Relaxed crystal structures

Si2Te (Pmmn), relaxed in optB86b-vdW:
{"group": "Pmmn", "origin": 2, "cell": {"a": 3.984, "b": 5.693, "c": 6.562}, "sites": [["Si", "4e", 0.25, 0.9569, 0.0932], ["Te", "2a", 0.25, 0.25, 0.3914]]}

Si2Se (Pmmn), relaxed in optB86b-vdW:
{"group": "Pmmn", "origin": 2, "cell": {"a": 3.901, "b": 5.545, "c": 6.095}, "sites": [["Si", "4e", 0.25, 0.9627, 0.1071], ["Se", "2a", 0.25, 0.25, 0.3886]]}
